Relaxed structures from a DFT study of the etch step (*Si)SiF3 + *Si-F → *Si + *Si + SiF4(g) (SiF4 leaving, with a neighbour's F; once the site has reacted with 2 F2) on Si(100)-(2×1), with one F on each dimer atom

They can include metastable forms and reference structures, such as a clean host or a free molecule. Learned potentials proposed many of the starting structures, and made any amorphous part.

A slab (F8H16Si55), relaxed in r2SCAN+rVV10 with the first 32 atoms held:
79
Lattice="10.8715 0 0 0 10.8715 0 0 0 25" pbc="T T F"
H 0.81 0.81 6
H 6.24 0.8 6
H 1.91 1.91 6
H 7.35 1.91 6
H 3.52 3.52 6
H 8.96 3.52 6
H 4.63 4.63 6
H 10.07 4.63 6
H 0.8 6.24 6
H 6.24 6.24 6
H 1.91 7.35 6
H 7.35 7.35 6
H 3.52 8.96 6
H 8.96 8.96 6
H 4.63 10.07 6
H 10.07 10.07 6
Si 0 0 6.93
Si 5.44 0 6.93
Si 2.72 2.72 6.93
Si 8.15 2.72 6.93
Si 0 5.44 6.93
Si 5.44 5.44 6.93
Si 2.72 8.15 6.93
Si 8.15 8.15 6.93
Si 4.08 1.36 8.29
Si 9.51 1.36 8.29
Si 1.36 4.08 8.29
Si 6.79 4.08 8.29
Si 4.08 6.79 8.29
Si 9.51 6.79 8.29
Si 1.36 9.51 8.29
Si 6.79 9.51 8.29
Si 8.136 0.014 9.643
Si 5.478 2.676 9.629
Si 10.866 2.736 9.645
Si 2.688 5.466 9.645
Si 5.416 8.158 9.648
Si 10.865 8.157 9.637
Si 8.168 5.416 9.666
Si 2.736 10.856 9.663
Si 4.095 4.058 10.87
Si 1.373 1.387 10.968
Si 1.325 6.828 11.044
Si 6.766 6.78 10.971
Si 9.498 9.525 10.96
Si 6.81 1.343 11.073
Si 9.547 4.08 11.07
Si 4.07 9.478 11.07
Si -0.001 0.028 12.282
Si 2.763 2.785 12.275
Si 5.367 5.39 12.276
Si 8.125 8.155 12.284
Si 8.197 2.712 12.438
Si 5.44 10.828 12.438
Si 0.027 5.462 12.473
Si 2.69 8.126 12.473
Si 4.034 1.381 13.678
Si 6.772 4.118 13.678
Si 1.691 4.306 13.722
Si 3.846 6.462 13.722
Si 9.438 6.854 13.747
Si 1.298 9.587 13.746
Si 9.634 1.38 13.77
Si 6.772 9.392 13.771
Si 2.231 0.55 14.923
Si 0.665 2.416 14.92
Si 7.603 5.921 14.923
Si 5.737 7.488 14.92
Si 10.352 8.672 14.934
Si 5.412 2.741 14.988
Si 8.64 10.384 14.956
F 6.352 1.8 15.867
F 4.541 3.612 16.001
F 2.629 0.184 16.432
F 0.243 2.744 16.428
F 7.969 5.524 16.432
F 5.409 7.909 16.429
F 10.737 8.289 16.443
F 8.316 10.71 16.486
